Relaxed point defects in Mg2SnSiP4 (I-4)

Each is one defect in a periodic cell, named by the atoms that it adds and removes. Nearby atoms may have rearranged, and its site needn't be the most stable one. Unless it was free, the lattice is the bulk crystal's, which may come from another functional.

Al in place of one Si atom (AlMg12P24Si5Sn6, charge +1), relaxed in r2SCAN+rVV10:
48
Lattice="2.8948 -8.6845 -5.4236 2.8948 8.6845 -5.4236 8.6845 -2.8948 5.4236" pbc="T T T"
Mg 5.801 0.004 -10.807
Si 8.673 -0.01 -8.105
Mg 5.765 2.931 -8.079
Mg 5.683 -2.777 -7.95
P 4.128 1.315 -6.968
P 4.265 -4.519 -6.861
P 7.376 -1.306 -6.816
Sn 5.675 0.032 -5.522
Mg 8.703 -2.884 -5.378
Sn 5.739 -5.838 -5.306
P 4.979 3.663 -4.365
P 6.623 2.089 -4.348
P 7.122 -4.218 -3.98
P 4.467 -1.53 -4
P 10.276 -1.548 -3.993
P 4.41 -7.373 -3.857
P 12.913 -4.219 -3.942
Si 5.833 -2.836 -2.792
Mg 8.667 -5.81 -2.714
Si 11.534 -2.923 -2.749
Mg 2.864 -0.033 -2.679
Mg 8.788 -0.053 -2.642
Mg 8.734 5.783 -2.648
Al 5.761 2.857 -2.278
P 4.538 -4.146 -1.553
P 10.225 -4.219 -1.476
P 7.099 -1.507 -1.479
P 10.229 1.625 -1.478
P 10.293 -9.996 -1.426
P 7.11 -7.385 -1.423
P 1.306 -1.609 -1.398
P 7.226 4.294 -1.309
P 4.332 1.427 -1.241
Mg 5.838 -5.698 -0.07
Sn 2.993 -2.901 -0.062
Mg 11.512 -0.045 -0.067
Sn 8.725 -8.67 0.005
Mg 11.589 -5.783 -0.034
Sn 8.689 -2.862 -0.032
Mg 5.762 -0.072 0.125
Sn 8.698 2.892 0.072
P 7.381 -4.431 1.446
P 10.027 -7.087 1.458
P 10.017 -1.335 1.464
P 7.384 1.298 1.486
P 4.183 -1.404 1.558
Si 8.699 -5.771 2.691
Si 8.706 -0.016 2.721

Al in place of one Si atom (AlMg24P48Si11Sn12, charge -1), relaxed in r2SCAN+rVV10:
96
Lattice="-8.6845 -8.6845 -5.4236 -8.6845 8.6845 5.4236 -5.7897 5.7897 -10.8472" pbc="T T T"
P -12.903 -1.571 -14.815
Mg -14.476 0.001 -13.538
P -12.901 -4.243 -12.339
P -18.704 1.584 -12.336
P -12.908 1.588 -12.291
Sn -14.431 -2.908 -10.855
Mg -17.369 0.027 -10.866
Mg -11.58 -0.033 -10.867
Sn -14.518 2.9 -10.854
Sn -8.699 2.883 -10.841
Mg -11.586 5.784 -10.83
Mg -5.794 5.784 -10.843
P -9.999 -4.476 -9.388
P -13.1 -1.384 -9.44
P -10.012 1.312 -9.396
P -15.849 1.377 -9.44
P -18.949 4.463 -9.41
P -13.172 4.46 -9.402
P -7.379 4.46 -9.395
P -15.788 7.103 -9.396
P -9.994 7.105 -9.39
Mg -5.792 2.878 -8.16
Si -20.265 5.776 -8.151
Mg -11.574 -2.893 -8.144
Al -14.474 -0.002 -8.133
Si -8.694 -0.006 -8.13
Mg -17.374 2.889 -8.146
Mg -11.584 2.897 -8.122
Si -14.477 5.774 -8.131
Si -8.674 5.793 -8.122
Mg -17.362 8.68 -8.147
Mg -11.584 8.666 -8.132
P -10.01 -7.101 -6.864
P -10.009 -1.31 -6.859
P -7.365 1.318 -6.882
P -15.796 4.459 -6.863
P -10.004 4.476 -6.878
P -18.925 7.091 -6.911
P -13.153 7.091 -6.875
P -7.349 7.095 -6.865
P -15.804 10.249 -6.859
P -15.857 -1.376 -6.828
P -13.096 1.375 -6.83
Mg -8.691 -2.894 -5.419
Sn -11.572 0.047 -5.415
Sn -5.787 0.009 -5.425
Mg -14.447 2.89 -5.398
Mg -8.684 2.899 -5.418
Sn -17.374 5.78 -5.428
Sn -11.581 5.781 -5.414
Mg -14.476 8.664 -5.42
Sn -11.577 11.567 -5.433
P -10.264 -4.22 -3.962
P -12.891 -1.563 -3.993
P -7.1 -1.569 -3.975
P -16.066 1.556 -3.975
P -4.476 1.577 -3.961
P -7.098 4.219 -3.98
P -16.063 7.353 -3.965
P -10.257 7.361 -3.981
P -12.891 9.99 -3.982
P -10.243 1.586 -3.937
P -12.892 4.234 -3.931
Si -11.585 -2.876 -2.727
Si -5.798 -2.897 -2.704
Mg -14.477 -0.009 -2.729
Mg -8.665 0.014 -2.711
Mg -2.909 0.007 -2.685
Si -17.366 2.882 -2.715
Si -11.574 2.897 -2.691
Si -5.79 2.908 -2.705
Mg -14.483 5.795 -2.694
Mg -8.684 5.785 -2.699
Si -11.568 8.682 -2.712
P -10.252 -1.554 -1.493
P -12.909 1.571 -1.452
P -4.478 -1.581 -1.444
P -7.098 1.584 -1.44
P -16.054 4.204 -1.448
P -10.261 4.214 -1.435
P -4.47 4.221 -1.442
P -12.901 7.372 -1.45
P -10.256 9.99 -1.44
Mg -11.574 -0.007 -0.01
Sn -14.477 2.889 0.002
Sn -8.684 2.894 0.005
Sn -2.903 2.903 0.007
Mg -11.581 5.796 0.014
Mg -5.825 5.786 0.02
Sn -8.698 8.638 0.01
Mg -11.579 11.576 -0.005
P -7.384 4.445 1.49
P -13.165 4.465 1.457
P -10.031 7.112 1.501
Si -8.7 5.782 2.73
P -7.365 7.102 3.974

Al in place of one Si atom (AlMg24P48Si11Sn12, atomic moments summing to 0.5 μB), relaxed in r2SCAN+rVV10:
96
Lattice="-8.6845 -8.6845 -5.4236 -8.6845 8.6845 5.4236 -5.7897 5.7897 -10.8472" pbc="T T T"
P -12.904 -1.573 -14.815
Mg -14.476 -0.001 -13.547
P -12.901 -4.244 -12.334
P -18.704 1.591 -12.327
P -12.913 1.584 -12.293
Sn -14.431 -2.914 -10.854
Mg -17.371 0.01 -10.865
Mg -11.568 -0.027 -10.872
Sn -14.509 2.907 -10.857
Sn -8.699 2.886 -10.843
Mg -11.583 5.787 -10.833
Mg -5.797 5.785 -10.841
P -9.993 -4.484 -9.395
P -13.094 -1.382 -9.443
P -10.01 1.311 -9.394
P -15.858 1.391 -9.442
P -18.954 4.466 -9.406
P -13.168 4.464 -9.402
P -7.38 4.459 -9.395
P -15.787 7.103 -9.393
P -9.991 7.113 -9.39
Mg -11.559 -2.904 -8.155
Mg -5.793 2.879 -8.157
Al -14.47 -0.006 -8.134
Si -8.688 -0.004 -8.13
Mg -17.383 2.896 -8.139
Mg -11.579 2.901 -8.127
Si -20.27 5.778 -8.146
Si -14.48 5.771 -8.131
Si -8.672 5.795 -8.128
Mg -17.363 8.683 -8.145
Mg -11.584 8.661 -8.129
P -10.013 -7.102 -6.864
P -10.011 -1.309 -6.865
P -7.363 1.319 -6.88
P -15.795 4.459 -6.86
P -9.999 4.478 -6.879
P -18.923 7.088 -6.911
P -13.155 7.089 -6.873
P -7.347 7.097 -6.866
P -15.803 10.248 -6.857
P -15.868 -1.37 -6.827
P -13.103 1.389 -6.825
Sn -11.583 -5.779 -5.423
Mg -8.685 -2.893 -5.424
Sn -11.567 0.044 -5.425
Sn -5.789 0.009 -5.424
Mg -14.46 2.898 -5.385
Mg -8.683 2.899 -5.423
Mg -2.9 2.89 -5.425
Sn -17.374 5.783 -5.424
Sn -11.577 5.777 -5.419
Mg -14.478 8.664 -5.417
Sn -11.585 11.569 -5.421
P -10.265 -4.214 -3.969
P -12.895 -1.557 -3.999
P -7.099 -1.571 -3.974
P -16.064 1.554 -3.966
P -4.48 1.576 -3.962
P -7.1 4.222 -3.978
P -16.061 7.352 -3.963
P -10.255 7.361 -3.972
P -12.894 9.988 -3.978
P -10.241 1.586 -3.939
P -12.886 4.236 -3.928
Si -11.583 -2.878 -2.73
Si -5.797 -2.896 -2.701
Mg -14.476 -0.011 -2.718
Mg -8.663 0.009 -2.712
Mg -2.914 0.009 -2.683
Si -17.368 2.881 -2.708
Si -11.579 2.888 -2.69
Si -5.791 2.907 -2.708
Mg -14.486 5.796 -2.689
Mg -8.693 5.766 -2.694
Si -11.572 8.682 -2.706
P -10.261 -1.549 -1.489
P -4.469 4.228 -1.453
P -4.478 -1.58 -1.44
P -12.913 1.571 -1.446
P -7.097 1.584 -1.441
P -16.053 4.201 -1.448
P -10.267 4.205 -1.43
P -12.901 7.37 -1.447
P -10.258 9.992 -1.439
Mg -11.579 -0.005 -0.003
Sn -14.479 2.892 0.008
Sn -8.683 2.885 0.004
Mg -11.587 5.793 0.016
Mg -5.816 5.777 0.015
Sn -8.709 8.649 0.02
P -7.384 4.45 1.486
P -13.167 4.465 1.462
P -10.037 7.111 1.501
Si -8.703 5.785 2.734
P -7.367 7.102 3.975
